Relaxed structures from a DFT study of Co substituting for Ru at the metastable form of the coincidence interface of RuAl(110) with O-terminated α-quartz SiO2(0001)

They can include metastable forms and reference structures, such as a clean host or a free molecule. Learned potentials proposed many of the starting structures, and made any amorphous part.

A periodic cell (Al66CoO72Ru65Si30, net moment 1.6 μB), relaxed in r2SCAN with the first 38 atoms held:
234
Lattice="0 8.4365 0 -14.9137 0 0 -0.3775 -0.368 24.6038" pbc="T T T"
Si -12.149 1.539 21.187
Si -7.109 1.477 21.15
Si -4.589 5.694 21.161
Si -9.642 5.775 21.164
Si -2.191 1.655 21.312
Si -14.53 5.957 21.252
O -5.841 2.028 22.003
O -3.254 6.054 22.018
O -13.243 0.809 22.143
O -10.845 1.827 22.109
O -10.687 4.999 22.146
O -5.65 5.104 22.238
O -13.221 6.101 22.187
O -8.434 6.204 22.179
O -8.008 0.705 22.294
O -0.905 1.721 22.322
O -3.345 1.263 22.426
O -0.666 5.483 22.448
Al -5.066 1.272 23.49
Al -14.29 1.354 23.508
Al -2.251 5.518 23.451
Ru -9.938 3.483 23.61
Ru -6.444 3.463 23.625
Al -11.145 5.762 23.739
Ru -9.379 7.643 23.668
Ru -12.75 7.711 23.694
Ru -3.587 7.673 23.72
Al -10.987 1.09 23.755
Al -8.199 1.656 23.828
Ru -0.695 3.489 23.822
Al -8.128 5.328 23.751
Al -14.022 5.457 23.793
Ru -6.732 7.784 23.785
Al -2.129 1.328 23.922
Ru -3.637 3.45 23.909
Al -5.231 5.747 23.873
Ru -0.716 7.587 23.914
Ru -12.616 3.34 23.998
Ru -6.234 1.715 1.111
Ru -12.243 1.821 1.06
Ru -3.235 5.908 1.117
Ru -9.239 5.958 1.144
Ru -9.253 1.726 1.19
Ru -0.242 1.701 1.208
Ru -3.332 1.761 1.193
Al -7.756 3.843 1.171
Ru -12.212 5.907 1.171
Ru -6.294 5.966 1.186
Ru -0.337 6.009 1.152
Al -10.735 8.05 1.162
Al -4.748 8.054 1.208
Al -1.733 3.818 1.303
Al -13.83 3.888 1.343
Al -10.618 3.867 1.322
Al -4.841 3.867 1.259
Al -13.646 8.061 1.265
Al -7.776 8.066 1.266
Al -1.852 8.105 1.289
Al -13.677 1.731 3.333
Al -10.757 1.744 3.311
Al -7.723 1.714 3.299
Al -4.802 1.743 3.318
Al -1.782 1.723 3.309
Ru -12.221 3.848 3.339
Ru -3.273 3.833 3.324
Ru -6.288 3.852 3.311
Al -10.712 5.943 3.304
Al -4.738 5.943 3.269
Al -13.722 5.956 3.312
Al -7.784 5.972 3.302
Al -1.788 5.959 3.311
Ru -12.202 8.055 3.311
Ru -9.263 8.074 3.319
Ru -6.246 8.052 3.322
Ru -3.294 8.066 3.326
Ru -0.276 8.062 3.331
Ru -9.207 3.826 3.35
Ru -0.302 3.837 3.392
Ru -9.243 1.741 5.438
Ru -6.249 1.742 5.449
Ru -3.278 1.727 5.42
Ru -0.276 1.732 5.43
Al -10.759 3.835 5.444
Al -4.747 3.839 5.391
Ru -12.215 5.948 5.427
Ru -9.244 5.935 5.436
Ru -6.247 5.941 5.382
Ru -0.299 5.942 5.427
Ru -3.257 5.956 5.41
Al -10.737 8.056 5.442
Al -7.753 8.062 5.422
Al -4.758 8.065 5.434
Al -1.77 8.063 5.419
Ru -12.219 1.721 5.461
Al -13.676 3.837 5.476
Al -7.736 3.837 5.456
Al -1.799 3.836 5.472
Al -13.701 8.051 5.452
Al -4.748 5.969 7.427
Al -7.726 1.717 7.535
Al -1.788 1.747 7.483
Ru -3.315 3.837 7.544
Al -13.735 5.947 7.488
Al -10.735 5.936 7.533
Al -7.693 5.962 7.457
Ru -9.264 8.045 7.546
Ru -6.218 8.072 7.526
Ru -3.227 8.061 7.529
Al -13.719 1.716 7.574
Al -10.749 1.725 7.562
Al -4.725 1.72 7.596
Ru -12.205 3.837 7.642
Ru -9.22 3.828 7.579
Ru -6.214 3.818 7.551
Ru -0.268 3.831 7.552
Al -1.779 5.938 7.583
Ru -12.217 8.037 7.589
Ru -0.314 8.048 7.552
Al -1.787 3.972 9.489
Al -7.762 8.113 9.461
Ru -7.678 3.985 9.601
Al -13.749 8.083 9.552
Al -4.614 8.188 9.579
Ru -9.255 1.726 9.686
Al -13.774 3.744 9.692
Al -10.579 3.833 9.729
Al -4.794 3.762 9.714
Ru -12.322 5.903 9.73
Ru -3.428 5.943 9.673
Ru -9.147 5.966 9.661
Ru -6.105 6.038 9.653
Al -1.785 7.948 9.667
Al -10.813 8.053 9.706
Ru -12.243 1.702 9.84
Ru -6.264 1.703 9.81
Ru -0.428 1.725 9.777
Ru -3.104 1.782 9.805
Ru -0.192 5.932 9.831
Co -6.394 7.951 11.387
Ru -10.725 5.897 11.546
Al -7.753 2.549 11.648
Ru -9.13 7.918 11.575
Ru -12.077 3.687 11.706
Al -1.91 5.734 11.697
Al -13.933 1.261 11.842
Al -4.681 1.636 11.799
Ru -10.668 1.787 11.8
Al -1.332 2.711 11.839
Al -7.47 5.768 11.853
Al -13.522 6.367 12.092
O -2.183 4.102 12.698
O -5.011 0.185 12.793
O -7.406 4.235 12.766
O -14.411 8.126 12.775
O -13.496 4.741 12.972
O -10.264 0.284 13.107
O -8.854 2.362 13.081
O -14.808 2.473 13.075
O -4.464 2.817 13.053
O -12.038 6.792 13.071
O -1.766 6.778 13.071
O -6.807 6.85 13.161
Si -3.4 3.717 13.796
Si -0.771 7.771 13.805
Si -13.994 3.594 14
Si -8.337 3.613 13.967
Si -11.212 7.789 14.028
Si -5.908 7.94 13.961
O -1.614 0.606 14.371
O -4.109 5.011 14.427
O -9.47 4.618 14.524
O -6.884 0.605 14.629
O -12.255 0.294 14.823
O -12.819 2.847 14.85
O -2.641 2.931 14.988
O -14.934 4.39 15.04
O -10.249 7.038 15.095
O -14.972 7.064 15.078
O -5.002 7.33 15.148
O -7.429 3.126 15.207
Si -2.045 1.575 15.603
Si -12.245 1.611 15.748
Si -9.61 5.707 15.73
Si -4.462 5.921 15.71
Si -7.033 1.678 15.815
Si -14.613 5.733 15.894
O -10.743 1.883 16.292
O -13.053 5.811 16.304
O -8.146 5.956 16.367
O -0.727 1.935 16.456
O -3.138 0.941 16.615
O -5.636 1.846 16.594
O -3.103 6.156 16.551
O -5.598 5.267 16.67
O -8.214 1.189 16.796
O -10.594 5.164 16.897
O -13.184 1.308 17.026
O -0.579 5.629 17.229
Si -9.672 1.431 17.436
Si -7.015 5.483 17.433
Si -4.458 1.234 17.505
Si -12.047 5.485 17.528
Si -14.661 1.473 17.643
Si -2.107 5.677 17.718
O -10.087 0.033 18.137
O -4.915 -0.16 18.167
O -7.443 4.103 18.171
O -2.505 4.203 18.22
O -0.285 0.083 18.266
O -12.575 4.181 18.32
O -9.591 2.61 18.537
O -6.893 6.636 18.564
O -11.996 6.733 18.555
O -4.177 2.28 18.709
O -14.617 2.584 18.816
O -2.136 6.725 18.949
Si -8.511 3.562 19.272
Si -5.936 7.713 19.286
Si -11.039 7.824 19.275
Si -3.42 3.535 19.36
Si -13.574 3.635 19.463
Si -1.141 7.877 19.473
O -6.797 0.479 19.921
O -11.91 0.583 19.909
O -4.431 4.634 19.947
O -9.25 4.828 19.925
O -14.429 4.842 20.105
O -2.073 0.546 20.173
O -7.818 2.753 20.473
O -10.219 7.124 20.473
O -5.111 7.062 20.496
O -12.735 2.943 20.645
O -2.493 3.062 20.608
O -15.03 7.325 20.589

A periodic cell (Al66CoO72Ru65Si30, net moment 3 μB), relaxed in r2SCAN with the first 38 atoms held:
234
Lattice="0 8.4365 0 -14.9137 0 0 -0.3775 -0.368 24.6038" pbc="T T T"
Si -12.149 1.539 21.187
Si -7.109 1.477 21.15
Si -4.589 5.694 21.161
Si -9.642 5.775 21.164
Si -2.191 1.655 21.312
Si -14.53 5.957 21.252
O -5.841 2.028 22.003
O -3.254 6.054 22.018
O -13.243 0.809 22.143
O -10.845 1.827 22.109
O -10.687 4.999 22.146
O -5.65 5.104 22.238
O -13.221 6.101 22.187
O -8.434 6.204 22.179
O -8.008 0.705 22.294
O -0.905 1.721 22.322
O -3.345 1.263 22.426
O -0.666 5.483 22.448
Al -5.066 1.272 23.49
Al -14.29 1.354 23.508
Al -2.251 5.518 23.451
Ru -9.938 3.483 23.61
Ru -6.444 3.463 23.625
Al -11.145 5.762 23.739
Ru -9.379 7.643 23.668
Ru -12.75 7.711 23.694
Ru -3.587 7.673 23.72
Al -10.987 1.09 23.755
Al -8.199 1.656 23.828
Ru -0.695 3.489 23.822
Al -8.128 5.328 23.751
Al -14.022 5.457 23.793
Ru -6.732 7.784 23.785
Al -2.129 1.328 23.922
Ru -3.637 3.45 23.909
Al -5.231 5.747 23.873
Ru -0.716 7.587 23.914
Ru -12.616 3.34 23.998
Ru -6.239 1.716 1.113
Ru -12.248 1.82 1.059
Ru -3.24 5.907 1.118
Ru -9.243 5.958 1.144
Ru -9.258 1.727 1.189
Ru -0.248 1.701 1.209
Ru -3.338 1.762 1.191
Al -7.761 3.844 1.171
Ru -12.217 5.906 1.172
Ru -6.299 5.966 1.187
Ru -0.342 6.007 1.153
Al -10.741 8.05 1.158
Al -4.754 8.054 1.206
Al -1.739 3.818 1.306
Al -13.835 3.888 1.343
Al -10.621 3.868 1.323
Al -4.849 3.868 1.263
Al -13.655 8.06 1.262
Al -7.779 8.067 1.263
Al -1.857 8.104 1.284
Al -13.69 1.729 3.329
Al -10.765 1.744 3.307
Al -7.733 1.714 3.297
Al -4.81 1.745 3.317
Al -1.797 1.725 3.308
Ru -12.23 3.848 3.339
Ru -3.288 3.835 3.328
Ru -6.301 3.857 3.319
Al -10.718 5.942 3.306
Al -4.751 5.945 3.277
Al -13.732 5.955 3.315
Al -7.798 5.975 3.307
Al -1.799 5.956 3.314
Ru -12.213 8.053 3.303
Ru -9.275 8.074 3.308
Ru -6.255 8.054 3.317
Ru -3.298 8.065 3.32
Ru -0.293 8.06 3.328
Ru -9.214 3.828 3.354
Ru -0.311 3.836 3.392
Ru -12.235 1.718 5.449
Ru -9.257 1.745 5.435
Ru -3.295 1.734 5.424
Ru -0.296 1.729 5.427
Al -10.766 3.831 5.447
Al -4.77 3.846 5.405
Ru -12.223 5.943 5.429
Ru -6.273 5.949 5.39
Ru -0.312 5.94 5.432
Ru -3.272 5.953 5.415
Al -13.725 8.046 5.436
Al -10.754 8.056 5.419
Al -7.775 8.064 5.4
Al -4.754 8.063 5.412
Al -1.793 8.062 5.427
Ru -6.263 1.747 5.45
Al -13.692 3.835 5.472
Al -7.755 3.842 5.473
Al -1.815 3.836 5.47
Ru -9.264 5.933 5.455
Al -4.769 5.966 7.432
Al -7.747 1.731 7.521
Al -1.807 1.739 7.486
Ru -3.33 3.841 7.549
Ru -0.292 3.827 7.545
Al -13.735 5.933 7.495
Al -7.731 5.971 7.505
Ru -12.251 8.04 7.548
Ru -9.293 8.054 7.509
Ru -6.218 8.082 7.473
Ru -3.259 8.064 7.541
Al -13.747 1.713 7.556
Al -10.768 1.725 7.552
Al -4.746 1.738 7.597
Ru -12.216 3.822 7.62
Ru -9.238 3.839 7.609
Ru -6.25 3.843 7.584
Al -10.757 5.936 7.581
Al -1.8 5.94 7.587
Ru -0.333 8.039 7.552
Al -7.739 8.069 9.341
Al -1.81 3.955 9.491
Ru -7.721 3.956 9.639
Al -10.871 8.017 9.633
Al -13.761 8.071 9.555
Al -4.707 8.164 9.599
Ru -9.277 1.706 9.671
Al -13.79 3.726 9.663
Al -10.623 3.845 9.737
Al -4.797 3.783 9.725
Ru -12.373 5.887 9.75
Ru -6.127 6.015 9.651
Ru -3.439 5.953 9.68
Al -1.807 7.947 9.668
Ru -12.267 1.679 9.783
Ru -6.286 1.732 9.784
Ru -0.437 1.711 9.774
Ru -3.139 1.763 9.805
Ru -0.208 5.915 9.796
Ru -9.191 6.006 9.774
Ru -6.824 -0.15 11.536
Ru -9.118 7.965 11.533
Co -10.768 5.886 11.607
Al -7.848 2.441 11.689
Ru -12.165 3.642 11.662
Al -1.91 5.716 11.68
Al -13.882 1.289 11.85
Al -4.636 1.618 11.81
Ru -10.735 1.761 11.78
Al -1.337 2.677 11.84
Al -7.241 5.707 11.883
Al -13.423 6.365 12.108
O -2.186 4.087 12.679
O -7.399 4.156 12.747
O -4.968 0.143 12.779
O -14.344 8.108 12.772
O -10.256 0.228 13.047
O -13.526 4.734 12.962
O -8.975 2.392 13.12
O -14.833 2.454 13.09
O -4.468 2.805 13.065
O -11.934 6.703 13.105
O -1.695 6.748 13.05
O -6.707 6.73 13.273
Si -3.387 3.698 13.793
Si -0.713 7.746 13.795
Si -13.997 3.576 13.994
Si -8.351 3.61 13.973
Si -11.162 7.759 14.039
Si -5.833 7.899 13.982
O -1.584 0.562 14.369
O -4.08 4.992 14.44
O -9.43 4.671 14.525
O -6.822 0.561 14.648
O -12.212 0.284 14.798
O -12.81 2.83 14.833
O -2.609 2.896 14.96
O -14.915 4.371 15.057
O -14.922 7.044 15.075
O -10.175 7.086 15.131
O -7.432 3.094 15.195
O -4.893 7.341 15.168
Si -2.016 1.546 15.59
Si -12.219 1.6 15.728
Si -9.556 5.736 15.75
Si -4.402 5.912 15.725
Si -7.008 1.656 15.81
Si -14.571 5.715 15.898
O -10.718 1.877 16.276
O -13.006 5.785 16.291
O -0.698 1.913 16.439
O -8.09 5.961 16.381
O -3.033 6.129 16.547
O -3.114 0.938 16.613
O -5.615 1.853 16.593
O -5.546 5.277 16.689
O -8.191 1.166 16.789
O -10.545 5.186 16.91
O -13.155 1.291 17.008
O -0.519 5.628 17.248
Si -9.648 1.432 17.425
Si -6.966 5.485 17.45
Si -4.434 1.24 17.5
Si -12.008 5.489 17.529
Si -14.629 1.471 17.63
Si -2.05 5.67 17.73
O -10.067 0.047 18.148
O -4.891 -0.148 18.175
O -7.403 4.108 18.188
O -2.456 4.203 18.243
O -15.167 0.093 18.277
O -12.528 4.194 18.338
O -9.562 2.626 18.509
O -11.983 6.751 18.538
O -6.861 6.639 18.577
O -4.153 2.294 18.698
O -14.585 2.601 18.783
O -2.105 6.731 18.947
Si -8.493 3.57 19.269
Si -5.913 7.725 19.293
Si -11.029 7.834 19.273
Si -3.402 3.544 19.363
Si -13.554 3.646 19.458
Si -1.12 7.888 19.476
O -6.786 0.486 19.919
O -11.907 0.589 19.906
O -4.42 4.644 19.938
O -9.241 4.832 19.923
O -14.42 4.848 20.099
O -2.064 0.555 20.165
O -7.824 2.751 20.476
O -10.222 7.123 20.474
O -5.097 7.073 20.509
O -2.495 3.068 20.622
O -15.023 7.334 20.601
O -12.738 2.944 20.65

A periodic cell (Al66CoO72Ru65Si30, net moment 5.7 μB), relaxed in r2SCAN with the first 38 atoms held:
234
Lattice="0 8.4365 0 -14.9137 0 0 -0.3775 -0.368 24.6038" pbc="T T T"
Si -12.149 1.539 21.187
Si -7.109 1.477 21.15
Si -4.589 5.694 21.161
Si -9.642 5.775 21.164
Si -2.191 1.655 21.312
Si -14.53 5.957 21.252
O -5.841 2.028 22.003
O -3.254 6.054 22.018
O -13.243 0.809 22.143
O -10.845 1.827 22.109
O -10.687 4.999 22.146
O -5.65 5.104 22.238
O -13.221 6.101 22.187
O -8.434 6.204 22.179
O -8.008 0.705 22.294
O -0.905 1.721 22.322
O -3.345 1.263 22.426
O -0.666 5.483 22.448
Al -5.066 1.272 23.49
Al -14.29 1.354 23.508
Al -2.251 5.518 23.451
Ru -9.938 3.483 23.61
Ru -6.444 3.463 23.625
Al -11.145 5.762 23.739
Ru -9.379 7.643 23.668
Ru -12.75 7.711 23.694
Ru -3.587 7.673 23.72
Al -10.987 1.09 23.755
Al -8.199 1.656 23.828
Ru -0.695 3.489 23.822
Al -8.128 5.328 23.751
Al -14.022 5.457 23.793
Ru -6.732 7.784 23.785
Al -2.129 1.328 23.922
Ru -3.637 3.45 23.909
Al -5.231 5.747 23.873
Ru -0.716 7.587 23.914
Ru -12.616 3.34 23.998
Ru -6.237 1.718 1.112
Ru -12.246 1.823 1.06
Ru -3.237 5.909 1.116
Ru -9.243 5.961 1.143
Ru -9.257 1.73 1.189
Ru -0.246 1.705 1.209
Ru -3.337 1.764 1.191
Al -7.76 3.846 1.171
Ru -12.216 5.909 1.171
Ru -6.297 5.969 1.185
Ru -0.34 6.011 1.153
Al -10.739 8.053 1.159
Al -4.751 8.056 1.205
Al -1.735 3.821 1.306
Al -13.833 3.891 1.345
Al -10.621 3.871 1.324
Al -4.846 3.87 1.261
Al -13.653 8.064 1.264
Al -7.778 8.07 1.264
Al -1.854 8.108 1.285
Al -13.686 1.734 3.332
Al -10.765 1.748 3.309
Al -7.729 1.718 3.298
Al -4.806 1.749 3.318
Al -1.792 1.729 3.31
Ru -3.282 3.838 3.326
Ru -12.227 3.853 3.342
Ru -6.295 3.859 3.316
Al -10.719 5.947 3.306
Al -4.742 5.949 3.27
Al -13.73 5.961 3.314
Al -7.791 5.978 3.299
Al -1.795 5.961 3.312
Ru -12.21 8.059 3.305
Ru -9.271 8.078 3.309
Ru -6.249 8.058 3.317
Ru -3.295 8.07 3.321
Ru -0.289 8.066 3.33
Ru -9.213 3.831 3.354
Ru -0.307 3.841 3.393
Ru -3.29 1.738 5.426
Ru -0.29 1.738 5.429
Ru -9.255 1.755 5.436
Al -4.758 3.85 5.4
Ru -9.251 5.937 5.437
Ru -0.312 5.947 5.428
Ru -12.226 5.954 5.429
Ru -6.257 5.953 5.378
Ru -3.265 5.96 5.414
Al -13.72 8.056 5.44
Al -10.751 8.062 5.421
Al -7.768 8.071 5.399
Al -4.748 8.07 5.416
Al -1.789 8.07 5.428
Ru -12.232 1.727 5.458
Ru -6.257 1.752 5.451
Al -13.684 3.844 5.48
Al -10.768 3.841 5.454
Al -7.746 3.846 5.467
Al -1.812 3.841 5.471
Al -4.758 5.973 7.432
Al -7.743 1.732 7.525
Al -1.803 1.749 7.489
Ru -0.289 3.839 7.547
Al -13.75 5.947 7.49
Al -10.739 5.945 7.532
Al -7.701 5.971 7.468
Ru -9.282 8.057 7.507
Ru -6.213 8.086 7.478
Ru -3.252 8.069 7.547
Al -13.739 1.73 7.568
Al -10.769 1.736 7.557
Al -4.739 1.738 7.602
Ru -9.226 3.84 7.609
Ru -6.232 3.839 7.571
Ru -3.322 3.849 7.551
Al -1.794 5.951 7.593
Ru -12.246 8.05 7.565
Ru -0.329 8.053 7.552
Ru -12.209 3.843 7.654
Al -7.741 8.063 9.35
Al -1.803 3.965 9.497
Al -13.77 8.071 9.545
Ru -7.696 3.948 9.629
Ru -6.117 6.009 9.647
Al -10.836 8.035 9.626
Al -4.704 8.164 9.604
Ru -9.282 1.693 9.666
Al -13.792 3.755 9.658
Al -4.795 3.782 9.722
Ru -12.311 5.899 9.723
Ru -9.16 5.977 9.696
Ru -3.425 5.957 9.691
Al -1.798 7.956 9.674
Ru -6.289 1.723 9.788
Ru -0.438 1.728 9.781
Ru -3.14 1.769 9.802
Al -10.594 3.817 9.767
Ru -0.199 5.925 9.842
Ru -12.287 1.698 9.865
Ru -6.839 8.248 11.54
Ru -10.734 5.925 11.552
Ru -9.159 8.022 11.568
Al -7.87 2.439 11.677
Co -12.089 3.72 11.696
Al -1.886 5.728 11.709
Al -4.646 1.624 11.807
Ru -10.796 1.731 11.778
Al -1.327 2.697 11.841
Al -13.948 1.218 11.853
Al -7.167 5.675 11.888
Al -13.51 6.275 12.053
O -2.178 4.088 12.696
O -4.973 0.15 12.774
O -7.399 4.142 12.756
O -14.423 8.115 12.782
O -13.405 4.606 12.881
O -10.343 0.245 13.084
O -14.805 2.438 13.079
O -8.991 2.385 13.11
O -4.451 2.795 13.072
O -12.077 6.727 13.115
O -1.765 6.754 13.098
O -6.685 6.72 13.274
Si -3.386 3.705 13.804
Si -0.77 7.76 13.817
Si -13.957 3.55 13.978
Si -8.365 3.595 13.971
Si -11.255 7.749 14.048
Si -5.825 7.905 13.981
O -1.625 0.592 14.38
O -4.101 4.998 14.431
O -9.442 4.657 14.522
O -6.829 0.555 14.645
O -12.279 0.259 14.854
O -12.803 2.813 14.854
O -2.615 2.933 14.997
O -14.883 4.417 14.97
O -10.246 7.049 15.106
O -14.971 7.073 15.103
O -7.451 3.08 15.198
O -4.884 7.356 15.169
Si -2.025 1.573 15.61
Si -9.59 5.724 15.742
Si -4.418 5.917 15.72
Si -12.229 1.586 15.762
Si -7.015 1.647 15.811
Si -14.583 5.727 15.88
O -10.717 1.853 16.28
O -13.024 5.808 16.291
O -0.687 1.929 16.438
O -8.131 5.976 16.38
O -3.109 0.961 16.644
O -5.619 1.85 16.589
O -3.053 6.118 16.554
O -5.581 5.29 16.667
O -8.19 1.149 16.797
O -10.572 5.166 16.905
O -13.153 1.312 17.056
O -0.538 5.57 17.219
Si -9.647 1.416 17.431
Si -6.996 5.495 17.438
Si -4.447 1.241 17.511
Si -12.03 5.485 17.527
Si -14.642 1.474 17.646
Si -2.061 5.646 17.723
O -10.071 0.031 18.149
O -4.902 -0.155 18.171
O -7.424 4.112 18.173
O -2.478 4.182 18.236
O -15.187 0.088 18.267
O -12.565 4.186 18.321
O -9.565 2.612 18.514
O -11.989 6.738 18.549
O -6.878 6.64 18.574
O -4.186 2.287 18.72
O -14.615 2.591 18.813
O -2.095 6.709 18.941
Si -8.499 3.567 19.267
Si -5.924 7.72 19.291
Si -11.035 7.826 19.277
Si -3.417 3.535 19.367
Si -13.569 3.64 19.462
Si -1.127 7.88 19.474
O -6.791 0.483 19.92
O -11.909 0.584 19.909
O -4.425 4.644 19.939
O -9.248 4.827 19.923
O -14.426 4.846 20.102
O -2.07 0.546 20.169
O -7.817 2.754 20.471
O -10.223 7.123 20.478
O -5.102 7.07 20.504
O -12.734 2.944 20.644
O -2.498 3.065 20.62
O -15.022 7.333 20.596

A periodic cell (Al66CoO72Ru65Si30, net moment 4.5 μB), relaxed in r2SCAN with the first 38 atoms held:
234
Lattice="0 8.4365 0 -14.9137 0 0 -0.3775 -0.368 24.6038" pbc="T T T"
Si -12.149 1.539 21.187
Si -7.109 1.477 21.15
Si -4.589 5.694 21.161
Si -9.642 5.775 21.164
Si -2.191 1.655 21.312
Si -14.53 5.957 21.252
O -5.841 2.028 22.003
O -3.254 6.054 22.018
O -13.243 0.809 22.143
O -10.845 1.827 22.109
O -10.687 4.999 22.146
O -5.65 5.104 22.238
O -13.221 6.101 22.187
O -8.434 6.204 22.179
O -8.008 0.705 22.294
O -0.905 1.721 22.322
O -3.345 1.263 22.426
O -0.666 5.483 22.448
Al -5.066 1.272 23.49
Al -14.29 1.354 23.508
Al -2.251 5.518 23.451
Ru -9.938 3.483 23.61
Ru -6.444 3.463 23.625
Al -11.145 5.762 23.739
Ru -9.379 7.643 23.668
Ru -12.75 7.711 23.694
Ru -3.587 7.673 23.72
Al -10.987 1.09 23.755
Al -8.199 1.656 23.828
Ru -0.695 3.489 23.822
Al -8.128 5.328 23.751
Al -14.022 5.457 23.793
Ru -6.732 7.784 23.785
Al -2.129 1.328 23.922
Ru -3.637 3.45 23.909
Al -5.231 5.747 23.873
Ru -0.716 7.587 23.914
Ru -12.616 3.34 23.998
Ru -6.235 1.713 1.11
Ru -12.243 1.821 1.06
Ru -3.236 5.908 1.118
Ru -9.238 5.957 1.145
Ru -9.253 1.726 1.191
Ru -0.243 1.701 1.207
Ru -3.333 1.761 1.193
Al -7.755 3.843 1.171
Ru -12.211 5.907 1.17
Ru -6.294 5.967 1.187
Ru -0.338 6.01 1.152
Al -10.733 8.05 1.162
Al -4.748 8.053 1.21
Al -1.734 3.818 1.303
Al -13.83 3.889 1.341
Al -10.616 3.868 1.322
Al -4.842 3.866 1.26
Al -13.646 8.061 1.262
Al -7.776 8.065 1.268
Al -1.855 8.105 1.29
Al -13.677 1.732 3.328
Al -10.753 1.745 3.312
Al -7.724 1.713 3.304
Al -4.801 1.741 3.318
Al -1.785 1.722 3.308
Ru -12.219 3.85 3.337
Ru -6.289 3.849 3.313
Ru -3.274 3.832 3.322
Al -10.711 5.945 3.307
Al -4.742 5.94 3.273
Al -13.72 5.958 3.311
Al -7.784 5.972 3.305
Al -1.789 5.958 3.313
Ru -12.201 8.057 3.306
Ru -9.26 8.074 3.32
Ru -6.246 8.052 3.326
Ru -3.298 8.063 3.33
Ru -0.278 8.062 3.327
Ru -9.206 3.827 3.35
Ru -0.3 3.838 3.389
Ru -9.242 1.748 5.445
Ru -3.28 1.722 5.42
Ru -0.275 1.734 5.425
Al -10.754 3.839 5.447
Al -4.747 3.84 5.385
Ru -9.244 5.94 5.44
Ru -6.251 5.941 5.39
Ru -0.295 5.943 5.426
Ru -12.216 5.951 5.428
Ru -3.258 5.956 5.413
Al -13.703 8.054 5.442
Al -10.738 8.061 5.433
Al -7.752 8.065 5.435
Al -4.769 8.061 5.449
Al -1.768 8.064 5.414
Ru -12.22 1.726 5.454
Ru -6.246 1.736 5.455
Al -13.674 3.841 5.47
Al -7.737 3.837 5.455
Al -1.798 3.835 5.467
Al -4.75 5.967 7.432
Al -7.727 1.723 7.534
Al -1.786 1.751 7.481
Ru -6.209 3.817 7.542
Ru -3.309 3.833 7.535
Ru -0.259 3.833 7.545
Al -10.742 5.946 7.535
Al -13.731 5.952 7.501
Al -7.701 5.972 7.469
Ru -9.281 8.058 7.549
Ru -3.223 8.062 7.529
Ru -0.315 8.055 7.544
Al -13.716 1.722 7.567
Al -10.756 1.737 7.553
Al -4.728 1.716 7.592
Ru -12.204 3.842 7.634
Ru -9.206 3.847 7.596
Al -1.772 5.938 7.576
Ru -12.225 8.048 7.572
Ru -6.228 8.059 7.565
Al -1.773 3.97 9.48
Al -13.743 8.08 9.549
Al -7.848 8.187 9.483
Ru -7.637 4.027 9.602
Al -4.567 8.221 9.585
Ru -9.285 1.763 9.701
Al -13.77 3.769 9.701
Al -4.778 3.75 9.684
Al -10.598 3.87 9.711
Ru -12.302 5.91 9.731
Ru -3.403 5.937 9.653
Ru -9.188 5.997 9.686
Ru -6.083 6.035 9.7
Al -1.773 7.966 9.666
Al -10.839 8.06 9.691
Ru -12.248 1.712 9.83
Ru -6.273 1.719 9.801
Ru -0.41 1.732 9.759
Ru -3.097 1.799 9.821
Ru -0.207 5.944 9.822
Ru -6.364 7.767 11.327
Al -7.766 2.589 11.634
Ru -10.694 5.878 11.627
Co -9.184 7.86 11.591
Ru -12.044 3.68 11.694
Al -1.89 5.731 11.696
Al -13.947 1.285 11.832
Al -4.692 1.645 11.794
Ru -10.617 1.8 11.773
Al -1.371 2.693 11.822
Al -7.719 5.749 11.913
Al -13.516 6.363 12.065
O -2.204 4.101 12.686
O -5.079 0.19 12.809
O -7.45 4.226 12.794
O -14.407 8.142 12.765
O -13.521 4.739 12.933
O -10.211 0.201 12.998
O -8.842 2.31 13.089
O -14.839 2.474 13.066
O -4.48 2.799 13.075
O -12.041 6.768 13.086
O -1.753 6.773 13.072
O -6.829 6.807 13.192
Si -3.408 3.71 13.795
Si -0.758 7.774 13.799
Si -14.006 3.598 13.97
Si -8.362 3.566 13.99
Si -11.165 7.78 13.985
Si -5.947 7.92 13.999
O -1.615 0.599 14.371
O -4.113 5.007 14.426
O -9.497 4.572 14.546
O -6.926 0.565 14.675
O -12.178 0.33 14.761
O -12.821 2.854 14.817
O -2.639 2.93 14.984
O -14.929 4.396 15.025
O -10.217 7.029 15.068
O -14.951 7.072 15.07
O -7.439 3.099 15.223
O -5.007 7.319 15.156
Si -2.043 1.574 15.599
Si -12.23 1.624 15.714
Si -9.607 5.696 15.728
Si -4.459 5.908 15.716
Si -7.044 1.66 15.848
Si -14.604 5.734 15.882
O -10.74 1.909 16.293
O -13.046 5.807 16.3
O -8.134 5.938 16.347
O -0.728 1.937 16.453
O -3.1 6.152 16.549
O -3.136 0.939 16.611
O -5.635 1.832 16.598
O -5.593 5.252 16.676
O -8.219 1.19 16.84
O -10.587 5.188 16.911
O -13.183 1.288 16.975
O -0.573 5.631 17.215
Si -9.689 1.439 17.45
Si -7.013 5.474 17.431
Si -4.451 1.23 17.509
Si -12.048 5.49 17.532
Si -14.647 1.467 17.624
Si -2.098 5.679 17.714
O -10.112 0.036 18.131
O -4.909 -0.162 18.173
O -7.45 4.097 18.169
O -2.494 4.206 18.223
O -15.185 0.083 18.26
O -12.564 4.182 18.322
O -9.609 2.615 18.554
O -6.894 6.637 18.552
O -12.013 6.735 18.562
O -4.171 2.284 18.705
O -14.591 2.578 18.797
O -2.127 6.732 18.94
Si -8.516 3.561 19.276
Si -5.939 7.711 19.285
Si -11.05 7.822 19.277
Si -3.414 3.538 19.36
Si -13.567 3.636 19.462
Si -1.131 7.882 19.467
O -6.799 0.478 19.919
O -11.918 0.584 19.908
O -4.428 4.636 19.944
O -9.246 4.833 19.924
O -14.428 4.839 20.104
O -2.064 0.551 20.167
O -7.818 2.753 20.472
O -10.223 7.123 20.47
O -5.118 7.059 20.496
O -12.732 2.945 20.647
O -2.492 3.063 20.609
O -15.026 7.325 20.585
